Relaxed structures from a DFT study of SiH2(NHtBu)2 adsorbed on amorphous InGaZnO4 with 6.9 OH per nm²

They can include metastable forms and reference structures, such as a clean host or a free molecule. Learned potentials proposed many of the starting structures, and made any amorphous part.

A slab (C8Ga24H50In24N2O110SiZn24), relaxed in r2SCAN+rVV10 with the first 98 atoms held:
243
Lattice="15.4868 0 0 -0.1021 15.0352 0 0 0 36" pbc="T T F"
H 13.029 4.179 5.038
H 4.184 5.554 5
H 5.234 11.696 5.038
H 11.877 13.072 5
O 13.683 4.069 5.732
H 7.177 4.803 5.737
O 5.889 11.587 5.732
H 14.87 12.321 5.737
O 4.207 5.426 5.95
O 11.899 12.943 5.95
O 13.053 0.759 6.05
O 5.259 8.277 6.05
H 0.749 6.621 6.134
H 8.441 14.139 6.134
O 7.815 4.482 6.381
O 0.02 12 6.381
H 9.416 5.014 6.561
H 1.622 12.531 6.561
Zn 7.619 2.545 6.902
Zn 15.311 10.063 6.902
O 5.814 2.281 7.016
Zn 14.177 5.475 7.03
O 0.263 6.619 6.963
O 13.507 9.799 7.016
Zn 6.383 12.993 7.03
O 7.955 14.137 6.963
In 13.474 2.422 7.124
Zn 4.81 3.884 7.088
Ga 4.793 6.894 7.071
In 5.679 9.94 7.124
Zn 12.502 11.401 7.088
Ga 12.486 14.412 7.071
O 10.194 4.968 7.162
O 2.399 12.485 7.162
O 9.234 1.816 7.442
O 1.44 9.334 7.442
O 5.685 5.521 8.051
O 12.799 6.346 8.114
O 13.377 13.039 8.051
O 5.005 13.863 8.114
O 3.44 1.095 8.243
Ga 9.948 3.357 8.173
Zn 7.566 5.383 8.236
O 11.132 8.613 8.243
Ga 2.154 10.875 8.173
Zn 15.258 12.901 8.236
O 14.334 3.949 8.269
O 6.54 11.467 8.269
O 11.721 3.012 8.376
O 3.424 4.023 8.447
H 2.582 4.517 8.396
In 10.544 6.698 8.402
O 3.55 7.158 8.45
O 3.927 10.53 8.376
O 11.116 11.54 8.447
H 10.275 12.035 8.396
In 2.75 14.216 8.402
O 11.243 14.675 8.45
In 5.529 0.868 8.578
In 1.426 7.387 8.645
In 13.221 8.385 8.578
In 9.118 14.905 8.645
O 13.867 1.059 8.787
O 6.073 8.577 8.787
O 8.496 6.919 8.881
O 0.701 14.437 8.881
O 8.463 3.826 9.243
O 0.668 11.343 9.243
O 7.379 0.467 9.582
In 12.734 4.636 9.6
O 1.461 5.46 9.619
O 15.071 7.985 9.582
In 4.939 12.153 9.6
O 9.153 12.978 9.619
Ga 15.463 0.855 9.681
O 1.015 2.371 9.734
Zn 0.083 4.048 9.749
Ga 7.668 8.373 9.681
O 8.707 9.889 9.734
Zn 7.775 11.566 9.749
In 12.019 1.399 9.783
In 4.501 5.53 9.838
In 4.225 8.917 9.783
In 12.194 13.047 9.838
In 3.087 2.375 9.89
In 10.779 9.893 9.89
O 10.985 5.633 10.12
O 3.19 13.151 10.12
O 5.166 2.21 10.183
O 12.858 9.728 10.183
O 9.916 1.225 10.385
Zn 8.12 2.108 10.381
O 2.121 8.743 10.385
Zn 0.326 9.626 10.381
Zn 7.973 4.783 10.968
O 14.294 5.046 10.964
Zn 0.179 12.3 10.968
O 6.499 12.564 10.964
O 6.315 5.736 10.875
O 14 13.252 10.882
O 12.473 3 10.972
O 4.693 10.522 10.97
O 2.756 0.63 11.129
O 10.431 8.138 11.106
O 3.538 4.283 11.212
O 11.23 11.8 11.203
Zn 14.947 6.877 11.295
Zn 7.143 14.38 11.267
Ga 1.911 5.081 11.434
O 4.293 7.42 11.431
Ga 9.605 12.589 11.43
O 15.103 0.831 11.528
O 7.307 8.375 11.522
O 11.976 14.936 11.467
O 7.45 2.975 11.899
Ga 10.597 6.361 11.863
O 15.136 10.499 11.904
Ga 2.815 13.88 11.88
Ga 10.358 0.498 12.05
Ga 6.085 7.108 12.079
Ga 2.571 8.006 12.097
Ga 13.776 14.609 12.104
O 0.907 3.709 12.176
O 1.34 6.648 12.212
O 8.633 11.229 12.224
O 9.052 14.159 12.219
In 5.432 2.291 12.284
O 9.217 5.138 12.322
In 13.102 9.849 12.278
O 1.419 12.671 12.326
In 1.458 1.62 12.449
In 9.157 9.131 12.443
In 13.252 3.886 12.601
In 5.451 11.4 12.609
O 6.329 0.355 12.675
O 13.943 7.887 12.657
O 12.033 5.621 12.881
O 4.28 13.18 12.904
O 10.157 1.883 13.21
Zn 8.911 3.343 13.161
O 2.413 9.473 13.188
Zn 1.118 10.878 13.162
O 9.788 7.334 13.449
O 3.526 2.228 13.53
O 11.175 9.791 13.505
O 1.968 14.854 13.459
Ga 13.342 6.573 13.76
O 6.67 6.934 13.82
O 13.135 11.429 13.773
Ga 5.649 14.071 13.799
O 5.536 3.792 13.852
O 14.246 14.452 13.876
O 13.005 2.351 14.027
Ga 0.566 4.1 13.98
O 14.465 5.043 14.007
Ga 8.313 11.602 14.027
O 6.689 12.491 14.006
H 8.302 0.085 14.08
O 5.262 9.877 14.051
Zn 8.505 6.074 14.19
H 13.987 11.575 14.236
Zn 0.65 13.646 14.211
H 6.393 3.909 14.316
O 0.646 2.281 14.406
O 3.704 7.374 14.379
O 2.182 4.712 14.535
O 8.392 9.782 14.462
Ga 11.356 1.809 14.622
Ga 3.633 9.213 14.56
Zn 14.518 1.35 14.702
O 8.129 4.214 14.746
Zn 6.759 8.851 14.734
O 0.275 11.774 14.713
O 9.893 12.322 14.658
Ga 3.858 3.693 14.752
Ga 11.526 11.231 14.763
O 11.281 14.999 14.836
O 8.193 14.831 15.002
In 2.915 0.746 15.083
In 10.528 8.311 15.093
Zn 5.432 6.43 15.205
O 12.491 7.282 15.271
O 4.782 14.809 15.295
Ga 9.798 14.051 15.402
Zn 12.994 14.097 15.386
H 8.609 3.924 15.534
Ga 2.72 6.222 15.463
H 0.583 11.514 15.587
H 5.479 0.319 15.824
O 4.236 5.174 15.93
H 13.065 7.792 15.854
O 10.603 2.765 15.969
O 9.158 7 16
O 1.409 14.526 16.023
O 12.158 12.515 16.081
O 3.663 2.388 16.182
O 2.922 9.723 16.151
O 11.362 9.889 16.157
H 11.18 3.47 16.277
O 6.296 7.83 16.336
O 14.217 0.385 16.363
H 7.478 12.87 16.425
O 1.504 6.988 16.517
H 8.442 7.344 16.55
H 0.685 14.927 16.527
H 3.368 10.473 16.552
H 1.754 7.91 16.67
H 3.341 2.739 17.017
H 5.747 8.234 17.013
H 11.01 10.343 16.953
H 7.745 0.244 17.132
H 13.734 0.769 17.1
H 8.452 11.621 17.253
C 7.845 12.518 17.393
N 9.93 13.892 17.375
Si 11.546 12.842 17.639
H 10.625 11.599 17.692
H 12.247 14.21 17.665
H 10.214 14.831 17.658
H 6.971 12.248 17.99
C 8.632 13.611 18.111
H 14.509 13.635 18.12
C 7.818 14.905 18.142
H 14.938 11.972 18.541
H 6.857 14.726 18.629
H 8.445 0.642 18.712
C 14.688 12.953 18.952
N 12.306 12.309 19.092
H 12.008 11.408 19.436
C 8.942 13.186 19.546
H 0.063 13.322 19.515
H 9.458 12.228 19.579
H 12.879 14.933 19.657
C 13.45 12.845 19.85
H 9.573 13.928 20.042
H 8.011 13.1 20.109
C 13.113 14.217 20.445
H 13.995 10.884 20.598
C 13.743 11.872 20.991
H 13.954 14.605 21.025
H 12.245 14.138 21.103
H 12.873 11.775 21.646
H 14.584 12.223 21.591

A slab (C8Ga24H50In24N2O110SiZn24), relaxed in r2SCAN+rVV10 with the first 98 atoms held:
243
Lattice="15.4868 0 0 -0.1021 15.0352 0 0 0 36" pbc="T T F"
H 13.029 4.179 5.038
H 4.184 5.554 5
H 5.234 11.696 5.038
H 11.877 13.072 5
O 13.683 4.069 5.732
H 7.177 4.803 5.737
O 5.889 11.587 5.732
H 14.87 12.321 5.737
O 4.207 5.426 5.95
O 11.899 12.943 5.95
O 13.053 0.759 6.05
O 5.259 8.277 6.05
H 0.749 6.621 6.134
H 8.441 14.139 6.134
O 7.815 4.482 6.381
O 0.02 12 6.381
H 9.416 5.014 6.561
H 1.622 12.531 6.561
Zn 7.619 2.545 6.902
Zn 15.311 10.063 6.902
O 5.814 2.281 7.016
Zn 14.177 5.475 7.03
O 0.263 6.619 6.963
O 13.507 9.799 7.016
Zn 6.383 12.993 7.03
O 7.955 14.137 6.963
In 13.474 2.422 7.124
Zn 4.81 3.884 7.088
Ga 4.793 6.894 7.071
In 5.679 9.94 7.124
Zn 12.502 11.401 7.088
Ga 12.486 14.412 7.071
O 10.194 4.968 7.162
O 2.399 12.485 7.162
O 9.234 1.816 7.442
O 1.44 9.334 7.442
O 5.685 5.521 8.051
O 12.799 6.346 8.114
O 13.377 13.039 8.051
O 5.005 13.863 8.114
O 3.44 1.095 8.243
Ga 9.948 3.357 8.173
Zn 7.566 5.383 8.236
O 11.132 8.613 8.243
Ga 2.154 10.875 8.173
Zn 15.258 12.901 8.236
O 14.334 3.949 8.269
O 6.54 11.467 8.269
O 11.721 3.012 8.376
O 3.424 4.023 8.447
H 2.582 4.517 8.396
In 10.544 6.698 8.402
O 3.55 7.158 8.45
O 3.927 10.53 8.376
O 11.116 11.54 8.447
H 10.275 12.035 8.396
In 2.75 14.216 8.402
O 11.243 14.675 8.45
In 5.529 0.868 8.578
In 1.426 7.387 8.645
In 13.221 8.385 8.578
In 9.118 14.905 8.645
O 13.867 1.059 8.787
O 6.073 8.577 8.787
O 8.496 6.919 8.881
O 0.701 14.437 8.881
O 8.463 3.826 9.243
O 0.668 11.343 9.243
O 7.379 0.467 9.582
In 12.734 4.636 9.6
O 1.461 5.46 9.619
O 15.071 7.985 9.582
In 4.939 12.153 9.6
O 9.153 12.978 9.619
Ga 15.463 0.855 9.681
O 1.015 2.371 9.734
Zn 0.083 4.048 9.749
Ga 7.668 8.373 9.681
O 8.707 9.889 9.734
Zn 7.775 11.566 9.749
In 12.019 1.399 9.783
In 4.501 5.53 9.838
In 4.225 8.917 9.783
In 12.194 13.047 9.838
In 3.087 2.375 9.89
In 10.779 9.893 9.89
O 10.985 5.633 10.12
O 3.19 13.151 10.12
O 5.166 2.21 10.183
O 12.858 9.728 10.183
O 9.916 1.225 10.385
Zn 8.12 2.108 10.381
O 2.121 8.743 10.385
Zn 0.326 9.626 10.381
Zn 7.973 4.783 10.968
O 14.294 5.046 10.964
Zn 0.179 12.3 10.968
O 6.499 12.564 10.964
O 6.312 5.732 10.878
O 14.003 13.243 10.883
O 12.482 3.007 10.963
O 4.694 10.516 10.973
O 2.745 0.628 11.116
O 10.434 8.145 11.111
O 3.535 4.28 11.209
O 11.224 11.8 11.213
Zn 14.959 6.87 11.285
Zn 7.161 14.393 11.294
Ga 1.909 5.072 11.436
O 4.288 7.415 11.44
Ga 9.598 12.598 11.436
O 11.99 14.937 11.418
O 15.104 0.849 11.519
O 7.295 8.372 11.518
O 7.452 2.978 11.906
Ga 10.595 6.363 11.861
O 15.15 10.498 11.902
Ga 2.807 13.884 11.861
Ga 10.378 0.486 12.116
Ga 6.081 7.102 12.082
Ga 2.566 8.004 12.081
Ga 13.774 14.625 12.077
O 0.904 3.704 12.192
O 1.345 6.642 12.213
O 8.593 11.226 12.195
O 9.034 14.167 12.213
In 5.424 2.314 12.278
O 9.211 5.147 12.33
In 13.125 9.832 12.272
O 1.418 12.673 12.323
In 1.454 1.618 12.439
In 9.135 9.139 12.425
In 13.265 3.892 12.588
O 13.964 7.883 12.65
In 5.47 11.405 12.6
O 6.26 0.361 12.661
O 12.031 5.627 12.892
O 4.239 13.135 12.88
Zn 1.139 10.868 13.146
O 10.212 1.963 13.216
Zn 8.898 3.35 13.187
O 2.421 9.457 13.178
O 9.774 7.354 13.441
O 3.515 2.256 13.528
O 11.207 9.783 13.516
O 1.999 14.862 13.454
Ga 13.354 6.574 13.748
O 5.504 3.848 13.813
O 6.659 6.944 13.823
O 13.237 11.318 13.844
Ga 5.542 14.088 13.762
O 14.374 14.451 13.814
O 13.09 2.347 13.985
Ga 0.576 4.102 13.995
O 14.481 5.056 13.997
Ga 8.255 11.604 14
O 6.679 12.569 14.016
O 5.269 9.911 14.075
H 6.381 4.011 14.235
Zn 8.508 6.086 14.174
Zn 0.714 13.604 14.176
H 14.098 11.446 14.296
O 11.385 14.86 14.269
O 0.69 2.281 14.443
O 8.369 9.779 14.437
Ga 11.481 1.664 14.537
O 2.184 4.754 14.534
O 3.733 7.421 14.482
Ga 3.625 9.261 14.569
O 9.858 12.23 14.57
Zn 14.569 1.333 14.738
Ga 3.847 3.723 14.739
O 8.056 4.259 14.727
Zn 6.747 8.84 14.734
Ga 11.56 11.232 14.742
O 0.348 11.741 14.737
In 2.842 0.814 15.089
In 10.548 8.343 15.062
Zn 5.443 6.439 15.235
Zn 13.134 13.959 15.189
O 12.515 7.317 15.263
O 4.688 14.812 15.267
Ga 10.431 13.755 15.436
Ga 2.725 6.241 15.501
H 0.765 11.46 15.56
H 8.266 3.997 15.655
H 5.386 0.281 15.837
H 13.098 7.865 15.802
O 4.238 5.18 15.95
O 11.944 12.707 15.91
H 6.497 2.449 15.99
O 9.278 6.968 16.007
O 1.351 14.562 16.003
O 2.816 9.898 16.068
O 3.582 2.446 16.191
O 11.373 9.932 16.181
O 13.99 0.372 16.328
O 11.047 1.969 16.267
O 6.386 7.795 16.353
H 7.462 1.046 16.53
H 13.396 3.557 16.538
H 13.439 5.318 16.469
H 3.351 10.535 16.549
H 11.164 2.896 16.579
O 1.488 6.972 16.561
H 8.569 7.279 16.585
O 9.332 14.596 16.564
H 0.665 14.902 16.592
H 9.839 0.43 16.72
H 1.695 7.907 16.691
C 6.769 1.831 16.849
H 11.104 5.28 16.797
H 13.33 0.825 16.865
H 9.24 2.603 17.03
H 3.214 2.829 16.992
H 11.054 10.3 17.01
C 13.502 4.463 17.141
H 5.894 8.182 17.081
H 5.858 1.375 17.248
N 8.619 3.317 17.414
N 11.098 4.558 17.515
H 6.161 4.424 17.561
H 14.495 4.47 17.598
C 7.396 2.678 17.957
C 12.416 4.537 18.213
Si 9.555 4.476 18.316
C 6.42 3.766 18.393
H 8.824 5.763 18.358
H 12.529 6.691 18.406
H 12.295 2.395 18.533
H 8.435 0.98 18.822
H 5.497 3.315 18.764
C 12.602 5.807 19.045
C 7.734 1.757 19.136
C 12.513 3.3 19.105
H 6.838 4.373 19.202
H 6.832 1.266 19.509
H 13.525 3.22 19.507
H 13.58 5.821 19.533
H 9.782 4.075 19.73
H 11.833 5.878 19.818
H 11.822 3.347 19.946
H 8.179 2.318 19.959

The free adsorbate (C8H22N2Si), relaxed in r2SCAN+rVV10:
33
C8H22N2Si
Si 0.418 0.143 -1.634
H 0.089 -0.825 -2.71
H 1.271 1.243 -2.161
C -2.486 -0.924 -1.043
C -2.2 0.469 -0.487
C -2.058 0.387 1.038
C -3.35 1.409 -0.845
N -0.971 0.989 -1.098
H -3.411 -1.315 -0.616
H -2.587 -0.895 -2.128
H -1.682 -1.619 -0.789
H -1.832 1.371 1.455
H -2.98 0.025 1.502
H -1.246 -0.292 1.302
H -4.287 1.067 -0.4
H -3.474 1.465 -1.927
H -3.152 2.417 -0.47
H -0.862 1.982 -0.956
C 3.585 -0.542 0.115
C 2.133 -0.48 0.602
C 1.815 0.94 1.068
C 1.937 -1.454 1.764
N 1.221 -0.854 -0.487
H 3.827 -1.55 -0.232
H 3.735 0.148 -0.716
H 4.284 -0.282 0.914
H 1.958 1.661 0.26
H 0.786 1.014 1.42
H 2.483 1.219 1.884
H 2.141 -2.479 1.442
H 0.91 -1.41 2.129
H 2.613 -1.221 2.59
H 1.372 -1.809 -0.785
